Relaxed point defects in BiSbLi2Se4 (R-3m)

Each is one defect in a periodic cell, named by the atoms that it adds and removes. Nearby atoms may have rearranged, and its site needn't be the most stable one. Unless it was free, the lattice is the bulk crystal's, which may come from another functional.

One Sb vacancy (Bi8Li16Sb7Se32), relaxed in r2SCAN+rVV10:
63
Lattice="2.0293 -10.5447 0 -6.088 -24.6043 0 2.0293 -15.2312 -13.0839" pbc="T T T"
Bi -2.033 -43.346 -13.081
Bi -0.012 -32.806 -13.064
Bi 2.011 -29.283 -13.072
Se -4.04 -37.498 -11.35
Se 0.024 -37.477 -11.353
Se -2.048 -40.987 -11.329
Se -2.034 -34.011 -11.291
Se -0.022 -30.457 -11.293
Se 2.027 -26.914 -11.333
Se 0.007 -23.452 -11.329
Se 2.014 -19.945 -11.271
Li -2.026 -38.671 -9.753
Li -0.014 -35.166 -9.81
Li -4.14 -35.141 -9.754
Li 0.055 -21.097 -9.819
Li -2.049 -31.672 -9.73
Li 0.045 -28.145 -9.667
Li 2.055 -24.551 -9.739
Li 2.074 -17.67 -9.741
Se -0.158 -25.79 -8.276
Se 1.999 -15.406 -8.281
Se -2.071 -36.412 -8.235
Se -3.911 -32.685 -8.192
Se -2.121 -29.212 -8.23
Se 2.113 -22.443 -8.191
Se -1.785 -22.125 -8.247
Se -0.092 -18.637 -8.119
Sb -4.103 -30.488 -6.565
Sb -1.862 -19.947 -6.594
Sb 1.982 -12.831 -6.558
Sb -2.203 -33.947 -6.488
Sb -2.034 -26.948 -6.544
Sb 0.036 -23.407 -6.519
Sb 0.04 -16.459 -6.525
Se -3.97 -35.259 -4.962
Se -1.944 -24.68 -4.855
Se -0.153 -21.212 -4.891
Se 1.94 -17.39 -4.892
Se -2.277 -31.769 -4.837
Se -3.904 -28.109 -4.809
Se -1.991 -17.484 -4.848
Se 0.023 -13.886 -4.802
Li -4.107 -25.752 -3.416
Li -2.016 -22.224 -3.354
Li -4.118 -32.797 -3.267
Li -2.019 -29.273 -3.272
Li 0.075 -18.753 -3.331
Li 1.996 -15.282 -3.344
Li -2.037 -15.225 -3.33
Li -0.05 -11.619 -3.344
Se -4.068 -30.443 -1.755
Se -4.039 -23.438 -1.788
Se -2.028 -19.884 -1.793
Se -2.014 -12.909 -1.754
Se 2.027 -12.921 -1.751
Se 0.013 -9.347 -1.814
Se -2.057 -26.962 -1.73
Se -0.023 -16.397 -1.733
Bi -6.075 -24.611 -0.01
Bi -2.031 -24.604 0
Bi -4.051 -21.089 -0.02
Bi -2.031 -10.549 -0.003
Bi -0.002 -7.03 0
